Relaxed surfaces of Ca2RuZn3 (R-3m)

Miller indices refer to the conventional cell with roughly a = 5.5 Å, c = 13.1 Å. A slab's termination, or an adsorbate's site, needn't be the most stable one. Unless it was free, the lattice is the bulk crystal's, which may come from another functional.

A (10-11) slab with N added as an adsorbate (8 Ca, 1 N, 4 Ru and 12 Zn atoms), relaxed in RPBE with the first 15 atoms held:
25
Lattice="5.4736 0 0 -0.2158 9.602 0 0 0 24.1025" pbc="T T F"
Zn 4.308 5.735 6.41
Ca 1.454 3.658 6.732
Ca 3.744 9.022 6.8
Zn 2.516 6.381 8.429
Zn -0.016 1.553 8.511
Zn 4.021 3.935 8.468
Zn 1.095 8.846 8.466
Ru 5.32 6.427 8.59
Ru 2.704 1.584 8.679
Ca 1.16 3.92 10.186
Ca 3.762 8.724 10.168
Zn 3.953 2.338 10.838
Zn 1.089 7.136 10.764
Ca 1.28 0.75 11.435
Ca 3.882 5.554 11.417
Ru 2.426 7.803 12.887
Zn 5.108 7.83 13.025
Ru 5.183 3.054 13.05
Zn 1.037 5.514 13.056
Zn 3.941 0.493 13.22
Zn 2.599 3.181 13.181
N 0.299 1.329 13.527
Ca 1.427 0.032 14.904
Ca 3.595 5.83 14.88
Zn 0.845 4.053 15.247

A (10-11) slab with N added as an adsorbate (8 Ca, 1 N, 4 Ru and 12 Zn atoms), relaxed in RPBE with the first 15 atoms held:
25
Lattice="5.4736 0 0 -0.2158 9.602 0 0 0 24.1025" pbc="T T F"
Zn 4.308 5.735 6.41
Ca 1.454 3.658 6.732
Ca 3.744 9.022 6.8
Zn 2.516 6.381 8.429
Zn -0.016 1.553 8.511
Zn 4.021 3.935 8.468
Zn 1.095 8.846 8.466
Ru 5.32 6.427 8.59
Ru 2.704 1.584 8.679
Ca 1.16 3.92 10.186
Ca 3.762 8.724 10.168
Zn 3.953 2.338 10.838
Zn 1.089 7.136 10.764
Ca 1.28 0.75 11.435
Ca 3.882 5.554 11.417
Zn -0.157 7.875 12.926
Ru 5.224 3.064 13.015
Ru 2.467 7.974 12.989
Zn 3.82 0.777 13.134
Zn 2.505 3.121 13.239
Zn 1.101 5.522 13.16
N 3.973 8.642 14.295
Ca 0.66 0.394 14.849
Ca 3.747 6.342 14.992
Zn 0.52 3.842 15.249

A (10-11) slab with N added as an adsorbate (8 Ca, 1 N, 4 Ru and 12 Zn atoms), relaxed in RPBE with the first 15 atoms held:
25
Lattice="5.4736 0 0 -0.2158 9.602 0 0 0 24.1025" pbc="T T F"
Zn 4.308 5.735 6.41
Ca 1.454 3.658 6.732
Ca 3.744 9.022 6.8
Zn 2.516 6.381 8.429
Zn -0.016 1.553 8.511
Zn 4.021 3.935 8.468
Zn 1.095 8.846 8.466
Ru 5.32 6.427 8.59
Ru 2.704 1.584 8.679
Ca 1.16 3.92 10.186
Ca 3.762 8.724 10.168
Zn 3.953 2.338 10.838
Zn 1.089 7.136 10.764
Ca 1.28 0.75 11.435
Ca 3.882 5.554 11.417
Ru 2.473 7.826 12.907
Ru 5.05 3.177 12.989
Zn 5.069 7.909 12.958
Zn 3.948 0.616 13.096
Zn 2.343 3.125 13.211
Zn 0.926 5.443 13.392
N 1.863 6.747 14.615
Ca 3.722 5.528 14.952
Zn 5.151 2.016 15.159
Ca 1.469 8.909 15.234

A (10-11) slab (8 Ca, 4 Ru and 12 Zn atoms), relaxed in RPBE with the first 15 atoms held:
24
Lattice="5.4736 0 0 -0.2158 9.602 0 0 0 24.1025" pbc="T T F"
Zn 4.308 5.735 6.41
Ca 1.454 3.658 6.732
Ca 3.744 9.022 6.8
Zn 2.516 6.381 8.429
Zn -0.016 1.553 8.511
Zn 4.021 3.935 8.468
Zn 1.095 8.846 8.466
Ru 5.32 6.427 8.59
Ru 2.704 1.584 8.679
Ca 1.16 3.92 10.186
Ca 3.762 8.724 10.168
Zn 3.953 2.338 10.838
Zn 1.089 7.136 10.764
Ca 1.28 0.75 11.435
Ca 3.882 5.554 11.417
Ru 2.34 7.891 12.926
Ru 5.195 3.052 13.016
Zn 3.948 0.628 13.138
Zn 1.022 5.538 13.135
Zn 5.062 7.919 13.089
Zn 2.527 3.094 13.172
Ca 1.291 0.457 14.805
Ca 3.592 5.817 14.872
Zn 0.74 3.744 15.191

A (10-11) slab (16 Ca, 8 Ru and 24 Zn atoms), relaxed in r2SCAN:
48
Lattice="5.3669 0 0 -0.1418 9.3762 0 0 0 32.7387" pbc="T T F"
Zn 4.261 5.6 7.752
Ca 1.503 3.731 7.888
Ca 3.896 8.789 8
Zn 4.061 3.862 9.628
Zn 2.621 6.317 9.644
Zn 0.099 1.578 9.666
Zn 1.264 8.704 9.669
Ru 2.761 1.602 9.835
Ru 0.023 6.36 9.792
Ca 1.277 3.896 11.271
Ca 3.866 8.601 11.315
Zn 1.235 7.043 11.948
Zn 3.987 2.347 11.954
Ca 1.338 0.798 12.506
Ca 3.953 5.479 12.453
Zn 1.193 5.426 14.137
Zn 5.178 7.779 14.149
Zn 3.957 0.744 14.158
Zn 2.567 3.106 14.151
Ru 5.246 3.093 14.153
Ru 2.498 7.774 14.156
Ca 1.201 0.698 15.801
Ca 3.813 5.402 15.781
Zn 1.169 3.842 16.373
Zn 3.772 8.521 16.365
Ca 3.883 2.288 16.938
Ca 1.129 6.961 16.958
Zn 1.126 2.242 18.58
Ru 2.444 4.589 18.583
Zn 5.13 4.584 18.59
Zn 3.749 6.936 18.601
Zn 2.374 9.256 18.588
Ru 5.063 9.27 18.585
Ca 3.745 2.189 20.233
Ca 0.989 6.884 20.286
Zn 1.096 0.639 20.784
Zn 3.707 5.32 20.791
Ca 1.075 3.761 21.424
Ca 3.664 8.466 21.467
Ru 2.322 1.385 22.904
Ru 4.919 6.003 22.947
Zn 4.984 1.408 23.073
Zn 3.677 3.659 23.069
Zn 2.32 6.046 23.094
Zn 0.88 8.5 23.11
Ca 1.045 3.573 24.738
Ca 3.438 8.632 24.851
Zn 0.68 6.763 24.987

A (10-11) slab (8 Ca, 4 Ru and 12 Zn atoms), relaxed in r2SCAN with the first 12 atoms held:
24
Lattice="5.3669 0 0 -2.6126 4.6881 0 0 0 32.1723" pbc="T T F"
Zn 1.448 2.302 11.94
Ca 4.083 0.754 12.506
Zn 1.448 0.726 14.155
Ru 0.142 3.07 14.155
Zn 2.825 3.07 14.155
Ca 4.18 0.698 15.803
Zn -1.164 3.837 16.369
Ca 1.471 2.289 16.936
Zn -1.164 2.261 18.584
Ru -2.471 4.605 18.584
Zn 0.213 4.605 18.584
Ca 1.567 2.232 20.233
Zn 3.912 0.855 7.784
Ca -1.334 3.937 7.864
Zn 0.075 1.574 9.698
Zn 1.415 3.857 9.698
Ru 2.693 1.571 9.802
Ca -1.203 3.86 11.303
Zn 4.21 0.68 20.793
Ca -1.127 3.815 21.417
Ru 2.981 1.402 22.891
Zn 0.296 1.435 23.081
Zn 1.645 3.731 23.081
Ca -1.037 3.762 24.693

A (11-23) slab (20 Ca, 10 Ru and 30 Zn atoms), relaxed in r2SCAN:
60
Lattice="9.3772 0 0 2.9905 10.3088 0 0 0 26.5494" pbc="T T F"
Zn 4.119 5.871 7.742
Ca 8.401 4.585 8.16
Ca 9.881 9.735 8.166
Ca 2.492 3.142 8.455
Ca 3.94 8.699 8.628
Zn 5.46 3.908 8.711
Zn 6.96 9.148 8.729
Zn 11.011 6.555 8.766
Zn 9.316 1.464 8.855
Ru 6.213 6.573 8.934
Ru 4.771 1.356 9.039
Zn 7.047 2.122 9.808
Zn 8.575 7.221 9.755
Ca 2.337 0.683 10.732
Ca 3.807 5.804 10.696
Zn 8.582 0.138 10.919
Zn 10.076 5.314 10.903
Ru 10.842 7.954 10.911
Ru 9.352 2.811 10.98
Zn 6.099 7.915 11.028
Zn 4.61 2.779 11.063
Ca 6.947 4.837 11.223
Ca 8.443 9.959 11.231
Zn 2.251 3.475 12.117
Zn 3.753 8.611 12.082
Ca 6.983 2.033 13.005
Ca 8.467 7.166 13.005
Zn 3.819 1.539 13.275
Ru 4.568 4.114 13.287
Zn 9.257 4.129 13.291
Zn 5.315 6.693 13.275
Ru 6.061 9.272 13.262
Zn 10.749 9.257 13.258
Ca 0.656 1.044 13.545
Ca 2.162 6.22 13.545
Zn 8.378 9.911 14.433
Zn 6.876 4.775 14.467
Ca 2.186 3.427 15.318
Ca 3.682 8.549 15.326
Zn 3.029 0.298 15.487
Zn 4.53 5.471 15.521
Ru 7.664 0.266 15.569
Zn 8.434 2.939 15.63
Ru 9.165 5.432 15.638
Zn 9.93 8.072 15.647
Ca 5.301 2.394 15.817
Ca 6.822 7.582 15.854
Zn 0.591 0.955 16.742
Zn 2.054 6.165 16.794
Ru 2.868 1.721 17.51
Ru 4.416 6.813 17.615
Zn 7.7 1.613 17.695
Zn 3.669 4.237 17.82
Zn 8.995 6.831 17.784
Zn 5.169 9.477 17.838
Ca 6.689 4.687 17.921
Ca 8.137 10.244 18.095
Ca 10.125 3.651 18.383
Ca 11.605 8.801 18.389
Zn 6.51 7.515 18.807

A (21-31) slab (24 Ca, 12 Ru and 36 Zn atoms), relaxed in r2SCAN:
72
Lattice="10.7338 0 0 2.4708 11.776 0 0 0 25.6009" pbc="T T F"
Zn 3.888 4.725 7.495
Ca 9.337 0.291 7.746
Ca 3.962 0.358 7.713
Zn 5.453 2.925 8.432
Zn 10.694 2.933 8.448
Ca 6.801 5.601 8.464
Zn 6.722 9.133 8.589
Zn 12.084 9.071 8.627
Ru 8.077 2.917 8.727
Ru 2.658 2.97 8.704
Ca 11.924 5.679 8.705
Ca 4.003 7.784 9.23
Zn 1.309 0.879 9.281
Zn 6.681 0.874 9.337
Ca 9.311 7.949 9.374
Zn 9.33 4.656 10.094
Zn 5.147 10.553 10.149
Zn 3.974 4.646 10.159
Ru 2.514 10.594 10.229
Ru 7.878 10.595 10.244
Zn 10.546 10.581 10.208
Ca 3.955 1.514 10.873
Ca 9.313 1.52 10.89
Zn 6.547 8.264 10.989
Zn 11.925 8.274 11.008
Ca 6.681 3.469 11.246
Ca 1.294 3.44 11.28
Zn 2.565 6.181 11.793
Ru 5.226 6.176 11.83
Zn 7.936 6.199 11.801
Ru 10.596 6.179 11.823
Zn 1.312 0.312 11.989
Zn 6.677 0.319 12.006
Ca 3.8 8.929 12.478
Ca 9.178 8.959 12.548
Zn 3.916 3.985 12.815
Zn 9.289 4.025 12.786
Ca 6.497 10.827 13.052
Ca 11.875 10.857 13.123
Zn 6.527 7.691 13.595
Zn 11.893 7.698 13.612
Ru 2.608 1.831 13.778
Zn 5.269 1.811 13.8
Ru 7.979 1.834 13.771
Zn 10.639 1.829 13.807
Ca 1.177 4.57 14.321
Ca 6.524 4.541 14.355
Zn 3.75 11.512 14.593
Zn 9.128 11.522 14.612
Ca 3.891 6.49 14.71
Ca 9.249 6.496 14.727
Zn 9.231 3.365 15.442
Ru 2.428 9.192 15.372
Zn 5.129 9.205 15.393
Ru 7.797 9.191 15.357
Zn 3.874 3.354 15.507
Zn 10.528 9.233 15.452
Ca 3.894 0.061 16.227
Zn 6.523 7.136 16.264
Zn 11.896 7.132 16.32
Ca 9.202 0.226 16.371
Ca 1.28 2.331 16.895
Ru 10.547 5.04 16.897
Ru 5.128 5.093 16.874
Zn 3.591 10.716 16.974
Zn 8.953 10.653 17.012
Ca 6.404 2.409 17.136
Zn 2.511 5.078 17.153
Zn 7.752 5.085 17.169
Ca 3.867 7.719 17.855
Ca 9.242 7.653 17.888
Zn 9.317 3.285 18.106

A (01-12) slab (16 Ca, 8 Ru and 24 Zn atoms), relaxed in r2SCAN:
48
Lattice="5.4373 0 0 0 10.7338 0 0 0 30.2972" pbc="T T F"
Zn 1.363 6.825 7.764
Zn 4.074 6.825 7.764
Ca 0 3.752 8.157
Ca 0 9.466 8.196
Zn 2.719 0.137 9.332
Zn 2.719 5.253 9.324
Ru 2.719 8.163 9.431
Ru 2.719 2.734 9.671
Ca 0 6.656 10.361
Ca 0 1.317 10.451
Zn 1.331 9.331 11.278
Zn 4.106 9.331 11.278
Zn 1.323 3.974 11.361
Zn 4.114 3.974 11.361
Ca 2.719 6.593 12.21
Ca 2.719 1.196 12.261
Ru 0 5.227 13.248
Zn 0 7.916 13.228
Ru 0 10.602 13.248
Zn 0 2.557 13.292
Ca 2.719 3.901 14.203
Ca 2.719 9.268 14.196
Zn 1.363 6.543 15.132
Zn 4.075 6.543 15.132
Zn 1.356 1.153 15.166
Zn 4.081 1.153 15.166
Ca 0 3.794 16.095
Ca 0 9.162 16.102
Ru 2.719 2.469 17.049
Zn 2.719 5.139 17.005
Ru 2.719 7.828 17.049
Zn 2.719 10.513 17.069
Ca 0 6.5 18.037
Ca 0 1.103 18.087
Zn 1.395 3.722 18.936
Zn 4.042 3.722 18.936
Zn 1.387 9.099 19.02
Zn 4.05 9.099 19.02
Ca 2.719 6.379 19.847
Ca 2.719 1.04 19.937
Ru 0 4.962 20.626
Ru 0 10.267 20.866
Zn 0 2.443 20.973
Zn 0 7.558 20.965
Ca 2.719 3.944 22.14
Ca 2.719 8.964 22.101
Zn 1.355 0.871 22.534
Zn 4.082 0.871 22.534
